Relaxed structures: P63mc ZnO(10-10) on Pnma Mg2SiO4(101)

4 cells of ZnO(10-10) on 1 of Mg2SiO4(101), with [1-21-3] along [010]; the film is strained by +3.3% and −4.5% in the plane and +0.8% along its normal. The learned potential PET-MAD placed the film on the substrate, for up to three pairs of terminations. DFT then relaxed up to 6 Å on each side of the interface, with the rest of the substrate held and the rest of the film rigid, and the same atoms of each slab alone.

The interface (40 Mg, 144 O, 20 Si and 64 Zn atoms), relaxed in r2SCAN+rVV10:
268
Lattice="5.9408 0 0 0 11.1709 0 0 0 56" pbc="T T F"
Mg 2.534 1.664 6.534
Mg 3.251 6.967 6.515
O 3.185 3.461 6.591
O 0.024 3.227 6.665
O 4.549 8.262 6.71
O 1.623 7.895 7.115
Si 4.574 2.934 7.405
O 4.216 1.319 7.487
Mg 1.467 4.225 7.5
O 1.429 0.592 7.628
Mg 1.494 9.774 7.707
O 2.752 5.825 8
O 0.207 5.769 8.087
Si 4.504 8.799 8.201
Si 1.417 6.791 8.322
O 3.22 9.748 8.597
O 5.766 9.727 8.652
O 1.53 2.997 9.036
O 4.5 3.529 8.969
Si 1.438 1.347 9.066
Mg 4.413 0.203 9.204
Mg 4.482 5.638 9.211
O 4.452 7.685 9.437
O 1.478 7.472 9.8
O 2.729 1.023 10.021
O 0.123 1.092 9.987
Mg 3.014 3.098 10.413
Mg 5.939 3.15 10.421
Mg 2.986 8.727 10.454
Mg 5.919 8.719 10.479
O 3.169 5.181 10.917
O 5.756 5.186 10.945
O 4.45 10.006 11.076
O 1.484 9.77 11.421
Mg 1.492 6.163 11.573
Mg 1.485 0.614 11.673
O 1.485 2.756 11.841
O 4.456 3.189 11.875
Si 4.456 4.847 11.878
O 0.187 7.77 12.335
O 2.784 7.77 12.335
Si 4.456 10.727 12.507
Si 1.485 8.71 12.685
O 3.157 0.497 12.856
O 5.754 0.497 12.856
Si 1.485 3.419 13.314
O 1.485 5.077 13.317
O 4.456 5.51 13.351
Mg 4.456 7.653 13.519
Mg 4.456 2.102 13.593
O 4.456 9.668 13.783
O 1.485 9.418 14.137
O 0.187 3.086 14.26
O 2.784 3.086 14.26
Mg 0 5.139 14.742
Mg 2.97 5.139 14.742
Mg 0 10.724 14.742
Mg 2.97 10.724 14.742
O 3.157 7.191 15.224
O 5.754 7.191 15.224
O 4.456 0.859 15.346
O 1.485 0.609 15.701
Mg 1.485 8.175 15.891
Mg 1.485 2.624 15.965
O 1.485 4.767 16.132
O 4.456 5.2 16.167
Si 4.456 6.858 16.17
O 0.187 9.781 16.627
O 2.784 9.781 16.627
Si 4.456 1.567 16.799
Si 1.485 10.721 16.977
O 3.157 2.507 17.148
O 5.754 2.507 17.148
Si 1.485 5.43 17.606
O 1.485 7.088 17.609
O 4.456 7.521 17.643
Mg 4.456 9.664 17.81
Mg 4.456 4.113 17.884
O 4.456 0.508 18.075
O 1.485 0.258 18.429
O 0.187 5.097 18.552
O 2.784 5.097 18.552
Mg 0 1.564 19.034
Mg 2.97 1.564 19.034
Mg 0 7.149 19.034
Mg 2.97 7.149 19.034
O 3.157 9.202 19.515
O 5.754 9.202 19.515
O 4.456 2.87 19.638
O 1.485 2.62 19.993
Mg 1.485 10.186 20.183
Mg 1.485 4.635 20.257
O 1.485 6.778 20.424
O 4.456 7.211 20.458
Si 4.456 8.869 20.461
O 0.187 0.621 20.919
O 2.784 0.621 20.919
Si 4.456 3.578 21.09
Si 1.485 1.561 21.268
O 3.157 4.518 21.44
O 5.754 4.518 21.44
Si 1.485 7.441 21.897
O 1.485 9.099 21.9
O 4.464 9.545 21.92
Mg 4.456 0.513 22.067
Mg 4.458 6.114 22.213
O 4.45 2.517 22.361
O 1.483 2.271 22.72
O 0.195 7.115 22.851
O 2.776 7.103 22.855
Mg 5.927 3.546 23.348
Mg 0.042 9.201 23.318
Mg 2.971 9.177 23.295
Mg 2.966 3.553 23.361
O 3.13 0.061 23.76
O 5.764 0.071 23.78
O 4.442 4.824 24.01
O 1.469 4.58 24.369
Mg 1.488 0.967 24.56
Mg 1.477 6.63 24.553
O 4.473 9.267 24.641
Si 4.435 10.923 24.685
O 1.556 8.862 24.752
O 0.162 2.535 25.247
O 2.741 2.552 25.272
Si 4.5 5.475 25.516
Si 1.439 3.485 25.608
O 5.74 6.511 25.685
O 3.171 6.461 25.812
O 4.413 0.428 26.131
Mg 4.575 8.073 26.142
Si 1.608 9.403 26.298
Mg 4.421 2.442 26.406
O 1.489 11.07 26.453
O 4.439 4.418 26.734
O 0.199 8.946 27.016
O 3.009 8.991 27.026
O 1.392 4.062 27.106
Mg 5.617 10.846 27.372
Mg 2.419 5.682 27.5
O 4.91 1.968 28.484
Zn 2.096 0.241 28.612
Zn 0.603 3.096 28.641
O 1.781 7.221 28.819
Zn 4.965 5.725 28.934
Zn 3.24 8.542 28.912
O 3.277 4.886 29.104
O 0.429 10.551 29.125
Zn 0.499 8.618 29.413
O 1.949 1.966 29.548
Zn 3.603 3.057 29.564
O 4.781 7.549 29.602
O 3.403 10.394 29.647
O 0.351 4.674 29.799
Zn 4.949 0.453 29.873
Zn 1.912 5.81 30.136
Zn 1.371 1.685 31.45
O 1.119 8.925 31.443
O 4.07 3.304 31.51
Zn 2.746 10.031 31.509
O 5.631 0.668 31.647
Zn 4.34 7.298 31.551
Zn 5.685 4.388 31.654
O 2.716 6.218 31.799
O 2.614 0.565 32.489
O 1.164 3.347 32.508
Zn 2.812 4.416 32.539
O 5.63 6.162 32.508
Zn 1.293 7.329 32.54
O 4.127 9.005 32.496
Zn 5.813 10.058 32.473
Zn 4.241 1.663 32.564
Zn 2.077 0.284 34.372
O 4.881 1.986 34.361
Zn 0.592 3.077 34.372
O 3.396 4.779 34.361
Zn 5.047 5.87 34.372
O 1.911 7.572 34.361
Zn 3.562 8.662 34.372
O 0.426 10.364 34.361
Zn 5.048 0.282 35.331
O 1.91 1.988 35.341
Zn 3.563 3.075 35.331
O 0.424 4.78 35.341
Zn 2.078 5.868 35.331
O 4.88 7.573 35.341
Zn 0.593 8.661 35.331
O 3.395 10.366 35.341
O 5.624 0.59 37.182
Zn 1.334 1.681 37.193
O 4.139 3.383 37.182
Zn 5.79 4.473 37.193
O 2.654 6.175 37.182
Zn 4.305 7.266 37.193
O 1.169 8.968 37.182
Zn 2.819 10.059 37.193
O 2.652 0.591 38.163
Zn 4.306 1.679 38.152
O 1.167 3.384 38.163
Zn 2.821 4.471 38.152
O 5.623 6.177 38.163
Zn 1.335 7.264 38.152
O 4.137 8.969 38.163
Zn 5.791 10.057 38.152
Zn 2.077 0.284 40.015
O 4.881 1.986 40.004
Zn 0.592 3.077 40.015
O 3.396 4.779 40.004
Zn 5.047 5.87 40.015
O 1.911 7.572 40.004
Zn 3.562 8.662 40.015
O 0.426 10.364 40.004
Zn 5.048 0.282 40.974
O 1.91 1.988 40.984
Zn 3.563 3.075 40.974
O 0.424 4.78 40.984
Zn 2.078 5.868 40.974
O 4.88 7.573 40.984
Zn 0.593 8.661 40.974
O 3.395 10.366 40.984
O 5.624 0.59 42.825
Zn 1.334 1.681 42.836
O 4.139 3.383 42.825
Zn 5.79 4.473 42.836
O 2.654 6.175 42.825
Zn 4.305 7.266 42.836
O 1.169 8.968 42.825
Zn 2.819 10.059 42.836
O 2.652 0.591 43.806
Zn 4.306 1.679 43.795
O 1.167 3.384 43.806
Zn 2.821 4.471 43.795
O 5.623 6.177 43.806
Zn 1.335 7.264 43.795
O 4.137 8.969 43.806
Zn 5.791 10.057 43.795
O 4.899 1.991 45.634
O 3.414 4.783 45.634
O 1.929 7.576 45.634
O 0.444 10.369 45.634
Zn 2.095 0.29 45.676
Zn 0.61 3.083 45.676
Zn 5.065 5.875 45.676
Zn 3.58 8.668 45.676
Zn 5.033 0.273 46.546
Zn 3.548 3.066 46.546
Zn 2.063 5.858 46.546
Zn 0.578 8.651 46.546
O 1.915 1.984 46.636
O 0.429 4.777 46.636
O 4.885 7.57 46.636
O 3.4 10.362 46.636
O 5.636 0.588 48.435
O 4.151 3.38 48.435
O 2.666 6.173 48.435
O 1.181 8.966 48.435
Zn 1.326 1.675 48.577
Zn 5.782 4.468 48.577
Zn 4.296 7.26 48.577
Zn 2.811 10.053 48.577
Zn 4.125 1.592 49.076
Zn 2.64 4.384 49.076
Zn 1.155 7.177 49.076
Zn 5.61 9.97 49.076
O 2.64 0.574 49.421
O 1.155 3.367 49.421
O 5.61 6.159 49.421
O 4.125 8.952 49.421

The strained slab of P63mc ZnO(10-10) alone (64 O and 64 Zn atoms), relaxed in r2SCAN+rVV10:
128
Lattice="5.9408 0 0 0 11.1709 0 0 0 34.56" pbc="T T F"
O 4.914 2.016 6.942
O 3.429 4.809 6.943
O 1.943 7.602 6.942
O 0.459 10.395 6.942
Zn 1.946 0.239 7.287
Zn 0.461 3.032 7.288
Zn 4.916 5.825 7.287
Zn 3.432 8.617 7.288
Zn 5.085 0.322 7.787
Zn 3.599 3.116 7.787
Zn 2.115 5.908 7.786
Zn 0.629 8.701 7.787
O 1.968 2.028 7.928
O 0.482 4.821 7.928
O 4.938 7.614 7.929
O 3.453 10.407 7.928
O 5.675 0.628 9.727
O 4.19 3.421 9.726
O 2.704 6.213 9.726
O 1.219 9.006 9.727
Zn 1.365 1.711 9.818
Zn 5.821 4.504 9.818
Zn 4.335 7.296 9.818
Zn 2.85 10.089 9.818
O 2.716 0.637 10.73
Zn 4.369 1.724 10.688
O 1.23 3.429 10.729
Zn 2.884 4.516 10.688
O 5.686 6.222 10.73
Zn 1.399 7.309 10.688
O 4.2 9.015 10.73
Zn 5.854 10.101 10.688
Zn 2.124 0.322 12.569
O 4.929 2.023 12.558
Zn 0.639 3.114 12.569
O 3.444 4.816 12.558
Zn 5.095 5.907 12.569
O 1.959 7.609 12.558
Zn 3.609 8.7 12.569
O 0.474 10.402 12.558
Zn 5.096 0.32 13.528
O 1.957 2.025 13.538
Zn 3.611 3.112 13.528
O 0.472 4.818 13.538
Zn 2.125 5.905 13.528
O 4.928 7.61 13.538
Zn 0.64 8.698 13.528
O 3.442 10.403 13.538
O 5.672 0.627 15.379
Zn 1.382 1.718 15.39
O 4.186 3.42 15.379
Zn 5.837 4.511 15.39
O 2.701 6.213 15.379
Zn 4.352 7.303 15.39
O 1.216 9.005 15.379
Zn 2.867 10.096 15.39
Zn 4.353 1.716 16.349
Zn 2.868 4.509 16.349
Zn 1.383 7.301 16.349
Zn 5.838 10.094 16.349
O 2.7 0.628 16.36
O 1.214 3.421 16.36
O 5.67 6.214 16.36
O 4.185 9.007 16.36
Zn 2.124 0.322 18.212
O 4.929 2.023 18.201
Zn 0.639 3.114 18.212
O 3.444 4.816 18.201
Zn 5.095 5.907 18.212
O 1.959 7.609 18.201
Zn 3.609 8.7 18.212
O 0.474 10.402 18.201
Zn 5.096 0.32 19.17
O 1.957 2.025 19.181
Zn 3.611 3.112 19.17
O 0.472 4.818 19.181
Zn 2.125 5.905 19.17
O 4.928 7.61 19.181
Zn 0.64 8.698 19.17
O 3.442 10.403 19.181
O 5.672 0.627 21.022
Zn 1.382 1.718 21.033
O 4.186 3.42 21.022
Zn 5.837 4.511 21.033
O 2.701 6.213 21.022
Zn 4.352 7.303 21.033
O 1.216 9.005 21.022
Zn 2.867 10.096 21.033
O 2.7 0.628 22.002
Zn 4.353 1.716 21.992
O 1.214 3.421 22.002
Zn 2.868 4.509 21.992
O 5.67 6.214 22.002
Zn 1.383 7.301 21.992
O 4.185 9.007 22.002
Zn 5.838 10.094 21.992
O 4.947 2.028 23.831
O 3.462 4.821 23.831
O 1.977 7.613 23.831
O 0.491 10.406 23.831
Zn 2.142 0.327 23.873
Zn 0.657 3.12 23.873
Zn 5.113 5.912 23.873
Zn 3.627 8.705 23.873
Zn 5.081 0.31 24.743
Zn 3.595 3.103 24.743
Zn 2.11 5.895 24.743
Zn 0.625 8.688 24.743
O 1.962 2.021 24.833
O 0.477 4.814 24.833
O 4.932 7.607 24.833
O 3.447 10.399 24.833
O 5.684 0.625 26.632
O 4.199 3.417 26.632
O 2.714 6.21 26.632
O 1.228 9.003 26.632
Zn 1.374 1.712 26.774
Zn 5.829 4.505 26.774
Zn 4.344 7.298 26.774
Zn 2.859 10.09 26.774
Zn 4.172 1.629 27.273
Zn 2.687 4.421 27.273
Zn 1.202 7.214 27.273
Zn 5.658 10.007 27.273
O 2.687 0.611 27.618
O 1.202 3.404 27.618
O 5.657 6.197 27.618
O 4.172 8.989 27.618
